Relaxed structures: P63/mmc Pt2Si3(0001) on Im-3m Mo(110)

8 cells of Pt2Si3(0001) on 15 of Mo(110), with [1-540] along [3-35]; the film is strained by +0.9% and −1.2% in the plane and +0.2% along its normal. The learned potential PET-MAD placed the film on the substrate, for up to three pairs of terminations. DFT then relaxed up to 6 Å on each side of the interface, with the rest of the substrate held and the rest of the film rigid, and the same atoms of each slab alone.

The interface (90 Mo, 32 Pt and 48 Si atoms), relaxed in r2SCAN+rVV10:
170
Lattice="-0.909 10.284 0 -9.9988 -2.571 0 0 0 38.4" pbc="T T F"
Mo -9.091 -1.283 7.699
Mo -6.364 -1.283 7.699
Mo -10 1.288 7.699
Mo -7.273 1.288 7.699
Mo -4.546 1.288 7.699
Mo -1.819 1.288 7.699
Mo -8.182 3.859 7.699
Mo -5.455 3.859 7.699
Mo -2.728 3.859 7.699
Mo -9.091 6.43 7.699
Mo -6.364 6.43 7.699
Mo -3.637 6.43 7.699
Mo -0.91 6.43 7.699
Mo -4.546 9.001 7.699
Mo -1.819 9.001 7.699
Mo -8.181 0 9.82
Mo -5.454 0 9.82
Mo -2.727 0 9.82
Mo 0 0 9.82
Mo -9.09 2.571 9.82
Mo -6.363 2.571 9.82
Mo -3.636 2.571 9.82
Mo -0.909 2.571 9.82
Mo -9.999 5.142 9.82
Mo -7.272 5.142 9.82
Mo -4.545 5.142 9.82
Mo -1.818 5.142 9.82
Mo -8.181 7.713 9.82
Mo -5.454 7.713 9.82
Mo -2.727 7.713 9.82
Mo -9.09 -1.286 12.045
Mo -6.363 -1.286 12.045
Mo -9.999 1.285 12.045
Mo -7.272 1.286 12.045
Mo -4.545 1.286 12.045
Mo -1.818 1.286 12.045
Mo -8.181 3.857 12.045
Mo -5.454 3.857 12.045
Mo -2.727 3.856 12.045
Mo -9.09 6.428 12.045
Mo -6.363 6.427 12.045
Mo -3.636 6.428 12.045
Mo -0.909 6.428 12.045
Mo -4.545 8.998 12.045
Mo -1.818 8.998 12.045
Mo -6.36 2.563 14.245
Mo -4.542 5.159 14.248
Mo -8.196 -0.007 14.262
Mo -5.442 -0.015 14.264
Mo -2.728 0.004 14.293
Mo -0.014 0 14.282
Mo -9.102 2.572 14.263
Mo -3.611 2.563 14.255
Mo -0.907 2.568 14.278
Mo -10.004 5.15 14.281
Mo -7.279 5.148 14.257
Mo -1.815 5.144 14.274
Mo -8.189 7.713 14.273
Mo -5.455 7.715 14.266
Mo -2.727 7.724 14.288
Mo -7.262 1.292 16.418
Mo -5.458 3.829 16.387
Mo -8.192 3.867 16.445
Mo -9.092 -1.256 16.502
Mo -6.363 -1.307 16.474
Mo -10.025 1.276 16.51
Mo -4.531 1.266 16.491
Mo -2.711 3.851 16.474
Mo -9.119 6.429 16.501
Mo -6.373 6.45 16.478
Mo -3.653 6.429 16.463
Mo -0.901 6.431 16.522
Mo -1.827 8.995 16.529
Mo -1.829 1.278 16.551
Mo -4.555 8.988 16.559
Mo -4.633 5.095 18.518
Mo -8.117 0.061 18.598
Mo -5.453 0.076 18.622
Mo -8.983 2.524 18.621
Mo -6.318 2.624 18.647
Mo -3.684 2.553 18.599
Mo -7.249 5.119 18.582
Mo -0.01 0.065 18.657
Mo -1.889 5.1 18.678
Mo -2.806 7.657 18.667
Mo -8.154 7.752 18.689
Mo -2.699 0.02 18.837
Mo -9.969 5.118 18.808
Mo -5.512 7.739 18.821
Mo -0.915 2.669 18.893
Si -1.622 8.806 20.527
Si -8.7 -1.342 20.569
Si -10.284 3.182 20.589
Si -3.656 5.828 20.599
Si -7.87 6.074 20.722
Si -4.595 -0.705 20.817
Si -2.688 2.105 20.798
Si -7.42 2.664 20.856
Pt -5.092 1.672 21.139
Pt -9.11 0.964 21.195
Pt -5.785 4.692 21.222
Pt -0.89 0.735 21.402
Pt -3.766 8.066 21.393
Pt -7.435 8.332 21.442
Pt -1.939 4.333 21.47
Pt -9.85 5.206 21.686
Si -6.856 0.369 22.223
Si -5.803 6.824 22.629
Si -4.244 3.396 22.712
Si -1.976 6.569 22.782
Si -9.682 7.363 22.768
Si -2.695 -0.226 22.925
Si -8.109 3.711 22.929
Si -0.493 2.936 23.086
Pt -4.467 1.121 23.994
Pt -8.332 1.34 24.013
Pt -0.626 0.725 24.143
Pt -6.171 4.692 24.071
Pt -3.835 7.761 24.115
Pt -7.728 8.06 24.146
Pt -2.341 4.227 24.157
Pt -10.036 4.736 24.241
Si -4.783 -1.138 24.946
Si -6.336 2.387 24.928
Si -8.589 -0.852 24.993
Si -2.517 2 25.012
Si -10.232 2.536 25.01
Si -4.137 5.573 25.018
Si -8.023 5.874 25.01
Si -1.823 8.758 24.999
Si -0.679 0.745 26.532
Si -4.543 1.066 26.532
Si -8.406 1.388 26.532
Si -2.27 4.28 26.532
Si -6.133 4.601 26.532
Si -9.996 4.923 26.532
Si -3.861 7.815 26.532
Si -7.724 8.137 26.532
Pt -4.789 -1.171 27.401
Pt -8.652 -0.85 27.401
Pt -2.517 2.042 27.401
Pt -6.38 2.364 27.401
Pt -10.243 2.685 27.401
Pt -4.107 5.577 27.401
Pt -7.971 5.899 27.401
Pt -1.835 8.791 27.401
Si -2.736 -0.184 28.87
Si -6.599 0.138 28.87
Si -0.464 3.03 28.87
Si -4.327 3.351 28.87
Si -8.19 3.673 28.87
Si -2.054 6.565 28.87
Si -5.918 6.886 28.87
Si -9.781 7.208 28.87
Pt -4.756 -1.158 30.12
Pt -8.619 -0.837 30.12
Pt -2.483 2.056 30.12
Pt -6.346 2.377 30.12
Pt -10.21 2.699 30.12
Pt -4.074 5.591 30.12
Pt -7.937 5.912 30.12
Pt -1.801 8.805 30.12
Si -0.648 0.758 30.801
Si -4.512 1.08 30.801
Si -8.375 1.401 30.801
Si -2.239 4.293 30.801
Si -6.102 4.615 30.801
Si -9.966 4.936 30.801
Si -3.83 7.829 30.801
Si -7.693 8.15 30.801

The strained slab of P63/mmc Pt2Si3(0001) alone (32 Pt and 48 Si atoms), relaxed in r2SCAN+rVV10:
80
Lattice="-0.909 10.284 0 -9.9988 -2.571 0 0 0 24" pbc="T T F"
Si -4.803 -0.656 6.977
Si -8.666 -0.334 6.977
Si -2.53 2.558 6.977
Si -6.394 2.879 6.977
Si -10.257 3.201 6.977
Si -4.121 6.093 6.977
Si -7.984 6.414 6.977
Si -1.849 9.307 6.977
Pt -6.824 -1.61 7.64
Pt -0.688 1.282 7.64
Pt -4.552 1.603 7.64
Pt -8.415 1.925 7.64
Pt -2.279 4.817 7.64
Pt -6.142 5.138 7.64
Pt -10.006 5.46 7.64
Pt -3.87 8.352 7.64
Si -2.707 0.188 8.924
Si -6.57 0.51 8.924
Si -0.434 3.402 8.924
Si -4.298 3.723 8.925
Si -8.161 4.045 8.924
Si -2.025 6.937 8.924
Si -5.888 7.258 8.925
Si -9.751 7.58 8.925
Pt -0.716 0.819 10.358
Pt -4.579 1.14 10.358
Pt -8.442 1.461 10.358
Pt -2.307 4.354 10.357
Pt -6.17 4.675 10.358
Pt -10.033 4.997 10.358
Pt -3.897 7.889 10.358
Pt -7.761 8.21 10.358
Si -4.83 -1.064 11.231
Si -8.693 -0.742 11.231
Si -2.557 2.15 11.231
Si -6.42 2.472 11.231
Si -10.283 2.793 11.231
Si -4.148 5.685 11.231
Si -8.011 6.007 11.231
Si -1.875 8.899 11.231
Si -0.718 0.907 12.758
Si -4.582 1.228 12.758
Si -8.445 1.55 12.758
Si -2.309 4.442 12.758
Si -6.172 4.764 12.758
Si -10.036 5.085 12.758
Si -3.9 7.977 12.758
Si -7.763 8.299 12.758
Pt -4.828 -1.009 13.627
Pt -8.691 -0.688 13.627
Pt -2.556 2.204 13.627
Pt -6.419 2.526 13.627
Pt -10.282 2.847 13.627
Pt -4.146 5.739 13.627
Pt -8.01 6.061 13.627
Pt -1.874 8.953 13.627
Si -2.775 -0.022 15.097
Si -6.638 0.3 15.097
Si -0.503 3.192 15.097
Si -4.366 3.513 15.097
Si -8.229 3.835 15.097
Si -2.094 6.727 15.097
Si -5.957 7.048 15.097
Si -9.82 7.37 15.097
Pt -4.795 -0.996 16.347
Pt -8.658 -0.674 16.347
Pt -2.522 2.218 16.347
Pt -6.385 2.539 16.347
Pt -10.249 2.861 16.347
Pt -4.113 5.753 16.347
Pt -7.976 6.074 16.347
Pt -1.841 8.967 16.347
Si -0.687 0.92 17.028
Si -4.551 1.242 17.028
Si -8.414 1.563 17.028
Si -2.278 4.455 17.028
Si -6.141 4.777 17.028
Si -10.005 5.098 17.028
Si -3.869 7.991 17.028
Si -7.732 8.312 17.028

The interface (90 Mo, 32 Pt and 48 Si atoms), relaxed in r2SCAN+rVV10:
170
Lattice="-0.909 10.284 0 -9.9988 -2.571 0 0 0 38.4" pbc="T T F"
Mo -9.091 -1.283 7.682
Mo -6.364 -1.283 7.682
Mo -10 1.288 7.682
Mo -7.273 1.288 7.682
Mo -4.546 1.288 7.682
Mo -1.819 1.288 7.682
Mo -8.182 3.859 7.682
Mo -5.455 3.859 7.682
Mo -2.728 3.859 7.682
Mo -9.091 6.43 7.682
Mo -6.364 6.43 7.682
Mo -3.637 6.43 7.682
Mo -0.91 6.43 7.682
Mo -4.546 9.001 7.682
Mo -1.819 9.001 7.682
Mo -8.181 0 9.803
Mo -5.454 0 9.803
Mo -2.727 0 9.803
Mo 0 0 9.803
Mo -9.09 2.571 9.803
Mo -6.363 2.571 9.803
Mo -3.636 2.571 9.803
Mo -0.909 2.571 9.803
Mo -9.999 5.142 9.803
Mo -7.272 5.142 9.803
Mo -4.545 5.142 9.803
Mo -1.818 5.142 9.803
Mo -8.181 7.713 9.803
Mo -5.454 7.713 9.803
Mo -2.727 7.713 9.803
Mo -9.09 -1.286 12.028
Mo -6.363 -1.286 12.028
Mo -9.999 1.285 12.028
Mo -7.272 1.286 12.028
Mo -4.545 1.286 12.028
Mo -1.818 1.286 12.028
Mo -8.181 3.857 12.028
Mo -5.454 3.857 12.028
Mo -2.727 3.856 12.028
Mo -9.09 6.428 12.028
Mo -6.363 6.427 12.028
Mo -3.636 6.428 12.028
Mo -0.909 6.428 12.028
Mo -4.545 8.998 12.028
Mo -1.818 8.998 12.028
Mo -8.173 0.01 14.213
Mo -5.444 0.003 14.243
Mo -2.752 0.001 14.249
Mo -9.101 2.593 14.249
Mo -0.945 2.595 14.24
Mo -10 5.13 14.243
Mo -8.158 7.696 14.23
Mo -0.917 10.271 14.213
Mo -6.35 2.579 14.261
Mo -3.645 2.581 14.268
Mo -7.261 5.137 14.263
Mo -4.534 5.133 14.283
Mo -1.832 5.146 14.269
Mo -5.446 7.703 14.262
Mo -2.731 7.696 14.261
Mo -9.089 -1.289 16.296
Mo -6.325 -1.305 16.417
Mo -7.29 1.292 16.393
Mo -9.062 6.396 16.418
Mo -1.832 9.011 16.395
Mo -10.022 1.291 16.469
Mo -4.539 1.296 16.508
Mo -1.833 1.302 16.469
Mo -8.182 3.849 16.508
Mo -5.475 3.857 16.531
Mo -6.333 6.404 16.522
Mo -3.646 6.444 16.533
Mo -0.919 6.416 16.51
Mo -4.54 8.998 16.509
Mo -2.752 3.872 16.568
Mo -9.869 -2.511 18.432
Mo -8.194 -0.146 18.429
Mo -8.16 7.694 18.545
Mo -5.483 0.025 18.614
Mo -0.887 2.557 18.577
Mo -10.036 5.158 18.617
Mo -2.658 0.097 18.686
Mo -6.419 2.447 18.652
Mo -9.16 2.468 18.684
Mo -2.633 7.802 18.655
Mo -3.639 2.552 18.761
Mo -7.349 5.104 18.832
Mo -1.804 5.146 18.765
Mo -4.567 5.152 18.75
Mo -5.449 7.793 18.834
Si -8.035 0.758 20.584
Si -5.852 3.8 20.613
Si -3.724 6.808 20.614
Si -1.59 9.875 20.578
Si -4.237 -0.055 20.727
Si -1.998 3.324 20.71
Si -9.555 3.995 20.727
Si -7.339 7.106 20.738
Pt -8.44 -1.756 21.301
Pt -2.268 1.058 21.634
Pt -6.031 1.428 21.593
Pt -9.95 1.765 21.628
Pt -3.803 4.605 21.636
Pt -1.549 7.765 21.594
Pt -7.642 4.966 21.807
Pt -5.423 8.102 21.808
Si -6.42 -0.842 22.481
Si -0.194 2.05 22.468
Si -9.539 6.317 22.482
Si -4.052 2.381 22.599
Si -7.878 2.703 22.588
Si -1.79 5.58 22.598
Si -3.369 9.078 22.591
Si -5.61 5.881 22.68
Si -8.406 -1.783 23.975
Si -2.231 1.071 24.094
Si -6.062 1.39 24.089
Si -9.95 1.726 24.09
Si -3.797 4.598 24.133
Si -1.526 7.803 24.089
Si -7.691 4.941 24.213
Si -5.419 8.154 24.215
Pt -6.39 -0.836 24.925
Pt -0.219 2.068 24.915
Pt -9.536 6.283 24.925
Pt -4.054 2.364 24.988
Pt -7.914 2.666 24.973
Pt -1.776 5.585 24.988
Pt -5.625 5.89 25.034
Pt -3.347 9.121 24.974
Si -4.313 0.144 26.337
Si -8.177 0.466 26.337
Si -2.041 3.358 26.337
Si -5.904 3.679 26.337
Si -9.767 4.001 26.337
Si -3.632 6.893 26.337
Si -7.495 7.215 26.337
Si -1.359 10.107 26.337
Pt -6.342 -0.831 27.698
Pt -0.207 2.062 27.698
Pt -4.07 2.383 27.698
Pt -7.933 2.704 27.698
Pt -1.797 5.597 27.698
Pt -5.661 5.918 27.698
Pt -9.524 6.24 27.698
Pt -3.388 9.132 27.698
Si -8.37 -1.808 28.45
Si -2.234 1.085 28.45
Si -6.097 1.406 28.45
Si -9.961 1.727 28.45
Si -3.825 4.62 28.45
Si -7.688 4.941 28.45
Si -1.552 7.833 28.45
Si -5.416 8.155 28.45
Si -6.346 -0.836 30.181
Si -0.21 2.057 30.181
Si -4.073 2.378 30.181
Si -7.936 2.699 30.181
Si -1.8 5.592 30.181
Si -5.664 5.913 30.181
Si -9.527 6.234 30.181
Si -3.391 9.127 30.181
Pt -8.372 -1.812 30.782
Pt -2.236 1.081 30.782
Pt -6.099 1.402 30.782
Pt -9.962 1.723 30.782
Pt -3.827 4.616 30.782
Pt -7.69 4.937 30.782
Pt -1.554 7.829 30.782
Pt -5.418 8.151 30.782

The strained slab of P63/mmc Pt2Si3(0001) alone (32 Pt and 48 Si atoms), relaxed in r2SCAN+rVV10:
80
Lattice="-0.909 10.284 0 -9.9988 -2.571 0 0 0 23.04" pbc="T T F"
Si -4.257 0.097 6.602
Si -8.12 0.419 6.601
Si -1.984 3.311 6.602
Si -5.848 3.632 6.601
Si -9.711 3.954 6.602
Si -3.575 6.846 6.602
Si -7.438 7.168 6.602
Si -1.303 10.06 6.602
Pt -8.363 -1.82 7.353
Pt -2.227 1.072 7.353
Pt -6.09 1.394 7.353
Pt -9.954 1.715 7.353
Pt -3.818 4.607 7.353
Pt -7.681 4.929 7.353
Pt -1.545 7.821 7.353
Pt -5.409 8.143 7.353
Si -6.332 -0.846 8.283
Si -0.196 2.046 8.283
Si -4.06 2.368 8.283
Si -7.923 2.689 8.283
Si -1.787 5.582 8.283
Si -5.65 5.903 8.283
Si -9.514 6.224 8.283
Si -3.378 9.117 8.283
Si -8.358 -1.824 9.864
Si -2.222 1.068 9.864
Si -6.086 1.389 9.864
Si -9.949 1.711 9.864
Si -3.813 4.603 9.864
Si -7.676 4.925 9.864
Si -1.541 7.817 9.864
Si -5.404 8.138 9.864
Pt -6.328 -0.85 10.677
Pt -0.193 2.043 10.676
Pt -4.056 2.364 10.677
Pt -7.919 2.686 10.677
Pt -1.783 5.578 10.677
Pt -5.647 5.899 10.677
Pt -9.51 6.221 10.677
Pt -3.374 9.113 10.677
Si -4.306 0.132 12.047
Si -8.169 0.453 12.047
Si -2.034 3.346 12.047
Si -5.897 3.667 12.047
Si -9.76 3.988 12.047
Si -3.624 6.881 12.047
Si -7.487 7.202 12.047
Si -1.352 10.095 12.047
Pt -6.335 -0.843 13.407
Pt -0.2 2.049 13.407
Pt -4.063 2.371 13.407
Pt -7.926 2.692 13.407
Pt -1.79 5.584 13.407
Pt -5.653 5.906 13.407
Pt -9.517 6.227 13.407
Pt -3.381 9.12 13.407
Si -8.363 -1.82 14.16
Si -2.227 1.072 14.16
Si -6.09 1.394 14.16
Si -9.953 1.715 14.16
Si -3.818 4.607 14.16
Si -7.681 4.929 14.16
Si -1.545 7.821 14.16
Si -5.409 8.143 14.16
Si -6.338 -0.848 15.891
Si -0.203 2.044 15.891
Si -4.066 2.366 15.891
Si -7.929 2.687 15.891
Si -1.793 5.579 15.891
Si -5.657 5.901 15.891
Si -9.52 6.222 15.891
Si -3.384 9.114 15.891
Pt -8.364 -1.824 16.492
Pt -2.229 1.068 16.492
Pt -6.092 1.389 16.492
Pt -9.955 1.711 16.492
Pt -3.82 4.603 16.492
Pt -7.683 4.925 16.492
Pt -1.547 7.817 16.492
Pt -5.41 8.138 16.492

The interface (90 Mo, 32 Pt and 48 Si atoms), relaxed in r2SCAN+rVV10:
170
Lattice="-0.909 10.284 0 -9.9988 -2.571 0 0 0 38.4" pbc="T T F"
Mo -9.091 -1.283 7.552
Mo -6.364 -1.283 7.552
Mo -10 1.288 7.552
Mo -7.273 1.288 7.552
Mo -4.546 1.288 7.552
Mo -1.819 1.288 7.552
Mo -8.182 3.859 7.552
Mo -5.455 3.859 7.552
Mo -2.728 3.859 7.552
Mo -9.091 6.43 7.552
Mo -6.364 6.43 7.552
Mo -3.637 6.43 7.552
Mo -0.91 6.43 7.552
Mo -4.546 9.001 7.552
Mo -1.819 9.001 7.552
Mo -8.181 0 9.673
Mo -5.454 0 9.673
Mo -2.727 0 9.673
Mo 0 0 9.673
Mo -9.09 2.571 9.673
Mo -6.363 2.571 9.673
Mo -3.636 2.571 9.673
Mo -0.909 2.571 9.673
Mo -9.999 5.142 9.673
Mo -7.272 5.142 9.673
Mo -4.545 5.142 9.673
Mo -1.818 5.142 9.673
Mo -8.181 7.713 9.673
Mo -5.454 7.713 9.673
Mo -2.727 7.713 9.673
Mo -9.09 -1.286 11.899
Mo -6.363 -1.286 11.899
Mo -9.999 1.285 11.899
Mo -7.272 1.286 11.899
Mo -4.545 1.286 11.899
Mo -1.818 1.286 11.899
Mo -8.181 3.857 11.899
Mo -5.454 3.857 11.899
Mo -2.727 3.856 11.899
Mo -9.09 6.428 11.899
Mo -6.363 6.427 11.899
Mo -3.636 6.428 11.899
Mo -0.909 6.428 11.899
Mo -4.545 8.998 11.899
Mo -1.818 8.998 11.899
Mo -8.205 0.014 14.116
Mo -5.451 0.016 14.113
Mo -2.724 0.009 14.136
Mo -0.022 0.017 14.116
Mo -9.098 2.564 14.135
Mo -6.351 2.562 14.132
Mo -10.014 5.132 14.113
Mo -7.258 5.122 14.092
Mo -4.515 5.12 14.126
Mo -8.195 7.722 14.085
Mo -5.432 7.705 14.092
Mo -2.715 7.704 14.131
Mo -3.626 2.574 14.155
Mo -0.921 2.578 14.156
Mo -1.818 5.13 14.155
Mo -6.379 -1.281 16.209
Mo -9.101 6.439 16.21
Mo -6.327 6.4 16.216
Mo -8.171 3.841 16.299
Mo -4.528 8.993 16.299
Mo -9.139 -1.252 16.359
Mo -10.002 1.301 16.425
Mo -7.293 1.294 16.368
Mo -4.55 1.263 16.355
Mo -1.836 1.282 16.427
Mo -5.423 3.817 16.397
Mo -2.722 3.851 16.439
Mo -3.59 6.41 16.395
Mo -0.891 6.438 16.353
Mo -1.834 9.014 16.37
Mo -7.251 5.18 18.306
Mo -8.143 7.685 18.27
Mo -5.486 7.676 18.303
Mo -5.542 -0.094 18.422
Mo -9.94 5.252 18.426
Mo -8.161 -0.071 18.524
Mo -10.838 7.712 18.521
Mo -2.851 -0.086 18.599
Mo -6.341 2.517 18.58
Mo -3.673 2.507 18.587
Mo -9.053 2.71 18.593
Mo -1.774 5.194 18.582
Mo -2.67 7.706 18.578
Mo -4.565 5.153 18.709
Mo -0.929 2.578 18.773
Si -6.829 6.756 20.36
Pt -4.898 0.928 20.738
Pt -6.851 4.349 20.743
Pt -0.693 6.858 20.737
Pt -4.569 7.591 20.739
Pt -1.296 0.454 20.812
Pt -9.056 1.074 20.809
Pt -2.865 3.956 20.769
Pt -8.827 8.154 20.764
Si -7.021 -0.017 21.417
Si -10.51 6.599 21.422
Si -4.982 3.159 21.506
Si -2.833 6.218 21.509
Si -3.276 -0.553 21.627
Si -1.063 2.673 21.633
Si -8.743 3.272 21.624
Si -5.107 0.866 23.141
Si -6.851 4.508 23.096
Si -0.707 7.081 23.142
Si -4.725 7.525 23.092
Si -8.384 7.847 23.071
Si -1.287 0.436 23.209
Si -9.031 1.062 23.205
Si -2.946 4.006 23.161
Pt -7.134 -0.192 23.973
Pt -5.053 3.139 24.006
Pt -2.839 6.284 24.006
Pt -10.383 6.772 23.974
Pt -3.345 -0.525 24.062
Pt -1.11 2.706 24.064
Pt -8.804 3.319 24.061
Pt -6.666 6.637 24.126
Si -9.143 -1.256 25.261
Si -6.869 1.979 25.439
Si -2.343 8.38 25.441
Si -3.014 1.651 25.474
Si -0.748 4.857 25.473
Si -4.626 5.194 25.48
Si -8.497 5.489 25.467
Si -6.195 8.746 25.467
Pt -3.215 -0.623 26.758
Pt -7.078 -0.302 26.758
Pt -0.943 2.591 26.758
Pt -4.806 2.912 26.758
Pt -8.669 3.234 26.758
Pt -2.533 6.126 26.758
Pt -6.396 6.447 26.758
Pt -10.26 6.769 26.758
Si -1.189 0.354 27.615
Si -5.052 0.676 27.615
Si -8.915 0.997 27.615
Si -2.78 3.89 27.615
Si -6.643 4.211 27.615
Si -10.506 4.532 27.615
Si -4.37 7.425 27.615
Si -8.233 7.746 27.615
Si -3.231 -0.611 29.162
Si -7.094 -0.289 29.162
Si -0.958 2.603 29.162
Si -4.822 2.924 29.162
Si -8.685 3.246 29.162
Si -2.549 6.138 29.162
Si -6.412 6.46 29.162
Si -10.275 6.781 29.162
Pt -1.205 0.368 30.114
Pt -5.068 0.689 30.114
Pt -8.931 1.011 30.114
Pt -2.795 3.903 30.114
Pt -6.659 4.225 30.114
Pt -10.522 4.546 30.114
Pt -4.386 7.438 30.114
Pt -8.249 7.76 30.114
Si -9.176 -1.226 30.913
Si -3.04 1.666 30.913
Si -6.903 1.988 30.913
Si -0.768 4.88 30.913
Si -4.631 5.201 30.913
Si -8.494 5.523 30.913
Si -2.358 8.415 30.913
Si -6.222 8.737 30.913

The strained slab of P63/mmc Pt2Si3(0001) alone (32 Pt and 48 Si atoms), relaxed in r2SCAN+rVV10:
80
Lattice="-0.909 10.284 0 -9.9988 -2.571 0 0 0 23.04" pbc="T T F"
Pt -1.266 0.411 6.503
Pt -5.13 0.733 6.503
Pt -8.993 1.055 6.503
Pt -2.857 3.946 6.503
Pt -6.72 4.267 6.503
Pt -10.584 4.59 6.503
Pt -4.448 7.482 6.503
Pt -8.31 7.803 6.503
Si -3.299 -0.561 7.147
Si -7.162 -0.24 7.147
Si -1.026 2.652 7.147
Si -4.889 2.973 7.147
Si -8.753 3.295 7.147
Si -2.618 6.187 7.147
Si -6.48 6.508 7.147
Si -10.342 6.83 7.147
Si -1.257 0.408 8.847
Si -5.121 0.729 8.847
Si -8.984 1.051 8.847
Si -2.848 3.943 8.847
Si -6.712 4.264 8.847
Si -10.575 4.587 8.847
Si -4.439 7.479 8.847
Si -8.302 7.8 8.847
Pt -3.285 -0.568 9.607
Pt -7.148 -0.246 9.607
Pt -1.012 2.646 9.607
Pt -4.875 2.967 9.607
Pt -8.739 3.289 9.607
Pt -2.603 6.181 9.607
Pt -6.466 6.502 9.607
Pt -10.329 6.824 9.607
Si -9.18 -1.228 11.041
Si -3.045 1.664 11.041
Si -6.908 1.985 11.041
Si -0.772 4.878 11.041
Si -4.635 5.199 11.041
Si -8.499 5.52 11.041
Si -2.363 8.413 11.041
Si -6.226 8.734 11.041
Pt -3.287 -0.581 12.343
Pt -7.15 -0.259 12.343
Pt -1.014 2.633 12.343
Pt -4.878 2.955 12.343
Pt -8.741 3.276 12.343
Pt -2.605 6.168 12.343
Pt -6.468 6.49 12.343
Pt -10.331 6.811 12.343
Si -1.261 0.397 13.199
Si -5.124 0.718 13.199
Si -8.987 1.04 13.199
Si -2.851 3.932 13.199
Si -6.714 4.253 13.199
Si -10.578 4.575 13.199
Si -4.442 7.467 13.199
Si -8.305 7.789 13.199
Si -3.303 -0.568 14.747
Si -7.166 -0.247 14.747
Si -1.03 2.646 14.747
Si -4.893 2.967 14.747
Si -8.757 3.288 14.747
Si -2.621 6.181 14.747
Si -6.484 6.502 14.747
Si -10.347 6.823 14.747
Pt -1.276 0.411 15.698
Pt -5.14 0.732 15.698
Pt -9.003 1.053 15.698
Pt -2.867 3.946 15.698
Pt -6.73 4.267 15.698
Pt -10.594 4.588 15.698
Pt -4.458 7.481 15.698
Pt -8.321 7.802 15.698
Si -9.248 -1.184 16.498
Si -3.112 1.709 16.498
Si -6.975 2.03 16.498
Si -0.84 4.923 16.498
Si -4.703 5.244 16.498
Si -8.566 5.565 16.498
Si -2.43 8.458 16.498
Si -6.293 8.779 16.498
